Relaxed structures: CdTe/CdS0.25Te0.75 on CdS0.25Te0.75(001)

Each layer is strained to the substrate's lattice, and an alloy is one quasirandom cell.

Bulk CdTe, strained in its (001) plane (CdTe), relaxed in r2SCAN+rVV10:
{"group": "I-4m2", "cell": {"a": 4.499, "c": 6.749}, "sites": [["Cd", "2a", 0, 0, 0], ["Te", "2d", 0, 0.5, 0.75]]}

A superlattice of the two layers (48 Cd, 6 S and 42 Te atoms), relaxed in r2SCAN:
96
Lattice="8.9972 0 0 0 8.9972 0 0 0 39.2734" pbc="T T T"
Cd 0.048 4.363 0.679
Cd 0.008 0.127 0.752
Cd 4.45 4.524 0.837
Cd 4.501 8.967 0.921
Te 6.79 4.486 2.405
Te 2.205 0.012 2.517
Te 6.801 0.015 2.502
Te 2.201 4.481 2.498
Cd 6.794 6.715 4.127
Cd 2.251 2.251 4.204
Cd 6.75 2.286 4.157
Cd 2.207 6.74 4.17
Te 4.511 6.74 5.796
Te 4.513 2.254 5.859
Te 8.986 2.255 5.869
Te 8.986 6.741 5.883
Cd 4.5 4.519 7.525
Cd 4.502 8.974 7.515
Cd 8.995 0.006 7.552
Cd 0.001 4.492 7.564
Te 2.261 4.501 9.228
Te 6.739 4.499 9.228
Te 2.26 8.996 9.226
Te 6.739 8.995 9.226
Cd 6.748 2.248 10.911
Cd 2.252 2.252 10.917
Cd 2.249 6.746 10.92
Cd 6.749 6.747 10.911
Te 4.505 2.263 12.601
Te 8.993 2.26 12.606
Te 4.504 6.739 12.6
Te 8.992 6.738 12.603
Cd 4.5 0.003 14.263
Cd 4.532 4.501 14.304
Cd 8.963 4.503 14.315
Cd 8.994 8.995 14.277
Te 2.256 8.994 15.946
Te 2.255 4.507 15.955
Te 6.741 4.505 16.049
Te 6.74 8.993 15.96
Cd 2.251 2.252 17.619
Cd 2.286 6.751 17.639
Cd 6.74 2.205 17.692
Cd 6.715 6.796 17.712
Te 0.029 2.204 19.328
Te 4.463 2.201 19.349
Te 0.033 6.804 19.314
Te 4.467 6.794 19.413
Cd 0.009 4.511 20.902
Cd 4.486 4.463 20.991
Cd 0.161 8.993 21.082
Cd 4.323 0.037 21.156
S 2.21 0.032 22.646
Te 6.773 0.023 22.599
Te 2.211 4.482 22.635
Te 6.782 4.472 22.611
Cd 2.228 6.901 24.103
Cd 2.097 2.115 24.193
Cd 6.754 6.752 24.235
Cd 6.921 2.238 24.318
Te 4.477 2.23 25.73
S 0.04 2.224 25.769
Te 4.457 6.765 25.836
Te 0.031 6.761 25.865
Cd 0 0.185 27.335
Cd 0.015 4.301 27.308
Cd 4.49 4.448 27.443
Cd 4.505 0.048 27.473
Te 2.215 0.101 29.069
Te 6.787 0.102 29.077
Te 2.215 4.393 29.068
Te 6.784 4.4 29.075
Cd 2.235 6.745 30.561
Cd 6.761 6.76 30.602
Cd 2.254 2.247 30.893
Cd 6.74 2.232 30.924
S 0.02 2.214 32.22
S 4.475 2.213 32.235
Te 0.021 6.78 32.262
Te 4.477 6.78 32.26
Cd 0.01 4.332 33.646
Cd 4.484 4.324 33.684
Cd 0.136 0.168 33.775
Cd 4.35 0.177 33.815
S 2.222 0.116 35.293
Te 6.762 0.098 35.301
Te 2.228 4.427 35.343
Te 6.766 4.395 35.324
Cd 2.231 6.938 36.67
Cd 6.751 6.753 36.83
Cd 2.113 2.105 36.948
Cd 6.904 2.232 37.118
Te 0.043 6.777 38.449
Te 4.446 6.782 38.431
S 0.054 2.215 38.516
Te 4.462 2.213 38.522
